Relaxed structures: Cu6MnWSe8

In Cu6MnWSe8, one Se atom in 16 (next to 3 Cu and 1 Mn) was replaced by P, As or Bi. All runs used one cell of 32 atoms, in which the atoms and the lattice relaxed.

Cu6MnWSe8 (P-4m2), spin-polarized, relaxed in r2SCAN:
{"group": "P-4m2", "cell": {"a": 7.901, "c": 5.589}, "sites": [["Cu", "1a", 0, 0, 0], ["Cu", "1b", 0.5, 0.5, 0], ["Cu", "4i", 0.2507, 0.2507, 0.5], ["Mn", "1c", 0.5, 0.5, 0.5], ["Se", "4j", 0, 0.2479, 0.7469], ["Se", "4k", 0.2493, 0.5, 0.2503], ["W", "1d", 0, 0, 0.5]]}

Cu6MnWSe8 (P-4m2), spin-polarized, relaxed in PBEsol:
{"group": "P-4m2", "cell": {"a": 7.795, "c": 5.519}, "sites": [["Cu", "1a", 0, 0, 0], ["Cu", "1b", 0.5, 0.5, 0], ["Cu", "4i", 0.2506, 0.2506, 0.5], ["Mn", "1c", 0.5, 0.5, 0.5], ["Se", "4j", 0, 0.2516, 0.7508], ["Se", "4k", 0.2503, 0.5, 0.2511], ["W", "1d", 0, 0, 0.5]]}

Cu6MnWSe8 (P-4m2), spin-polarized, relaxed in HSE06:
{"group": "P-4m2", "cell": {"a": 8.0, "c": 5.66}, "sites": [["Cu", "1a", 0, 0, 0], ["Cu", "1b", 0.5, 0.5, 0], ["Cu", "4i", 0.2512, 0.2512, 0.5], ["Mn", "1c", 0.5, 0.5, 0.5], ["Se", "4j", 0, 0.2429, 0.7417], ["Se", "4k", 0.2496, 0.5, 0.2519], ["W", "1d", 0, 0, 0.5]]}

P substituting for Se (next to 3 Cu and 1 Mn) in Cu6MnWSe8 (P-4m2), 1 in 16, spin-polarized, relaxed in r2SCAN:
32
Lattice="7.8672 0.0242 5.592 0 7.9283 5.6263 0 -7.88 5.5577" pbc="T T T"
Se 0.003 -1.953 1.418
W 0.015 0.01 2.791
Se 1.983 0.014 4.156
Cu 3.934 -3.97 5.63
Cu 0.022 0.023 5.585
Cu 7.846 0.023 5.585
Cu 3.934 3.983 5.617
Se 0.018 -5.916 6.963
Se 3.934 -1.972 7.003
Se 3.934 2.029 7.02
P 3.934 -5.717 7.065
Cu 2.037 -5.878 8.31
Cu 5.83 -5.878 8.31
Mn 3.934 -3.948 8.362
Cu 1.968 -1.938 8.398
Cu 5.9 -1.938 8.398
Cu 1.96 2.015 8.391
Cu 5.907 2.015 8.391
Mn 3.934 4.009 8.4
Cu 1.985 5.944 8.423
Cu 5.882 5.944 8.423
Se 1.989 -3.933 9.745
Se 5.878 -3.933 9.745
Se 1.94 0.035 9.77
Se 5.927 0.035 9.77
Se 1.98 3.96 9.82
Se 5.887 3.96 9.82
Se 3.934 -1.904 12.536
Se 7.864 -1.904 12.602
Se 7.849 2.012 12.589
W 7.852 0.059 13.975
Se 5.884 0.062 15.34

P substituting for Se (next to 3 Cu and 1 Mn) in Cu6MnWSe8 (P-4m2), 1 in 16, spin-polarized, relaxed in PBEsol:
32
Lattice="7.7617 0.0273 5.5131 0 7.8264 5.5517 0 -7.7719 5.4744" pbc="T T T"
W 0.014 0.016 2.752
Se 1.984 0.017 4.12
Se 5.777 0.017 4.12
Cu 3.881 -3.905 5.541
Cu 0.021 0.031 5.507
Cu 7.741 0.031 5.507
Se 0.018 -5.799 6.838
Se 0.003 -1.924 6.891
Se 3.881 -1.942 6.898
Se 7.759 -1.924 6.891
Se 3.881 1.996 6.903
P 3.881 -5.637 6.962
Cu 2 -5.797 8.194
Cu 5.761 -5.797 8.194
Mn 3.881 -3.898 8.238
Cu 1.95 -1.907 8.277
Cu 5.812 -1.907 8.277
Cu 1.936 1.996 8.272
Cu 5.825 1.996 8.272
Mn 3.881 3.937 8.289
Cu 1.952 5.872 8.31
Cu 5.81 5.872 8.31
Se 1.962 -3.876 9.605
Se 5.8 -3.876 9.605
Se 1.946 0.041 9.652
Se 5.816 0.041 9.652
Se 1.952 3.917 9.683
Se 5.81 3.917 9.683
Cu 3.881 -3.829 11.005
Se 3.881 -1.895 12.38
Se 7.744 2.027 12.39
W 7.748 0.071 13.778

As substituting for Se (next to 3 Cu and 1 Mn) in Cu6MnWSe8 (P-4m2), 1 in 16, spin-polarized, relaxed in r2SCAN:
32
Lattice="7.8991 0.0141 5.5948 0 7.9233 5.6148 0 -7.895 5.5747" pbc="T T T"
Se -0.001 -1.962 1.422
Se 0.006 1.955 1.413
W 0.006 -0.001 2.797
Se 1.973 0.005 4.163
Cu 3.95 -3.908 5.603
Cu 0.013 0.004 5.593
Cu 7.886 0.004 5.593
Cu 3.95 3.983 5.618
As 3.95 -5.842 6.998
Se 3.95 -1.968 7.017
Se 0.001 -1.948 7.016
Se 3.95 2.018 7.022
Cu 1.989 -5.887 8.37
Cu 5.91 -5.887 8.37
Mn 3.95 -3.967 8.373
Cu 1.977 -1.958 8.405
Cu 5.922 -1.958 8.405
Cu 1.976 1.994 8.391
Cu 5.923 1.994 8.391
Mn 3.95 4.011 8.381
Cu 1.988 5.937 8.407
Cu 5.911 5.937 8.407
Se 1.999 -3.943 9.769
Se 5.9 -3.943 9.769
Se 1.95 0.015 9.778
Se 5.949 0.015 9.778
Se 1.998 3.952 9.8
Se 5.901 3.952 9.8
Se 3.95 -1.903 12.548
Se 7.893 1.984 12.602
W 7.893 0.027 13.986
Se 5.927 0.033 15.353

As substituting for Se (next to 3 Cu and 1 Mn) in Cu6MnWSe8 (P-4m2), 1 in 16, spin-polarized, relaxed in PBEsol:
32
Lattice="7.7982 0.0144 5.5176 0 7.8127 5.538 0 -7.7839 5.4972" pbc="T T T"
W 0.001 0.005 2.761
Se 1.972 0.007 4.129
Se 5.826 0.007 4.129
Cu 3.899 -3.853 5.519
Cu 0.012 0.01 5.518
Cu 7.786 0.01 5.518
Se 0.004 -5.821 6.871
As 3.899 -5.765 6.899
Se 0.008 -1.945 6.902
Se 3.899 -1.947 6.921
Se 7.791 -1.945 6.902
Se 3.899 1.982 6.905
Mn 3.899 -3.921 8.25
Cu 1.959 -5.81 8.252
Cu 5.839 -5.81 8.252
Cu 1.96 -1.928 8.289
Cu 5.838 -1.928 8.289
Cu 1.957 1.968 8.274
Cu 5.842 1.968 8.274
Mn 3.899 3.931 8.276
Cu 1.955 5.857 8.291
Cu 5.843 5.857 8.291
Se 1.983 -3.887 9.627
Se 5.815 -3.887 9.627
Se 1.958 0.02 9.668
Se 5.841 0.02 9.668
Se 1.971 3.904 9.664
Se 5.828 3.904 9.664
Cu 3.899 -3.848 11.031
Se 3.899 -1.9 12.399
Se 7.794 1.992 12.409
W 7.797 0.034 13.796

Bi substituting for Se (next to 3 Cu and 1 Mn) in Cu6MnWSe8 (P-4m2), 1 in 16, spin-polarized, relaxed in r2SCAN:
32
Lattice="7.9464 0.0092 5.6066 0 7.9318 5.6195 0 -7.9134 5.5936" pbc="T T T"
Se 0.002 -1.975 1.429
Cu 1.881 2.044 2.921
Se 1.949 -0.006 4.193
Se 1.992 3.991 4.234
Cu 3.973 -3.764 5.556
Cu 0.014 7.911 5.625
Se 3.973 -1.907 7.023
Se 0.011 1.957 7.037
Se 3.973 2.018 7.016
Se 7.936 1.957 7.037
Mn 3.973 -3.966 8.393
Cu 1.997 -1.975 8.403
Cu 5.95 -1.975 8.403
W 0.008 -0.008 8.414
W 7.939 -0.008 8.414
Cu 2.008 1.976 8.397
Cu 5.939 1.976 8.397
Mn 3.973 4.011 8.379
Cu 1.994 5.941 8.417
Cu 5.952 5.941 8.417
Cu 6.066 -5.87 8.515
Se 5.955 -3.922 9.827
Se 1.969 -0.005 9.791
Se 5.978 -0.005 9.791
Se 2.018 3.952 9.8
Se 5.928 3.952 9.8
Cu 3.973 -3.908 11.213
Cu 7.932 -0.002 11.219
Bi 3.973 1.788 12.442
Se 7.945 -1.956 12.643
Se 3.973 -1.89 12.589
Se 5.997 0.013 15.406

Bi substituting for Se (next to 3 Cu and 1 Mn) in Cu6MnWSe8 (P-4m2), 1 in 16, spin-polarized, relaxed in PBEsol:
32
Lattice="7.8617 0.0023 5.5322 0 7.7954 5.5355 0 -7.7908 5.529" pbc="T T T"
Cu 1.884 1.991 2.846
Se 1.948 -0.004 4.158
Cu 3.931 -3.741 5.498
Cu 0.014 7.778 5.546
Se 0.005 -1.971 6.929
Se 7.857 -1.971 6.929
Se 0.013 1.951 6.927
Se 3.931 1.992 6.924
Se 7.849 1.951 6.927
Se 3.931 -1.915 6.955
Mn 3.931 -3.936 8.276
Cu 1.978 -1.952 8.301
Cu 5.884 -1.952 8.301
W 0.016 -0.012 8.31
W 7.846 -0.012 8.31
Cu 1.987 1.934 8.285
Cu 5.874 1.934 8.285
Mn 3.931 3.945 8.271
Cu 1.97 5.843 8.288
Cu 5.978 -5.8 8.375
Se 2.006 -3.875 9.686
Se 5.856 -3.875 9.686
Se 1.981 -0.007 9.696
Se 5.881 -0.007 9.696
Se 2.013 3.887 9.656
Se 5.848 3.887 9.656
Se 5.914 7.791 9.694
Cu 3.931 -3.843 11.074
Cu 7.847 -0.013 11.075
Bi 3.931 1.717 12.268
Se 3.931 -1.862 12.435
Cu 5.891 -1.948 13.817
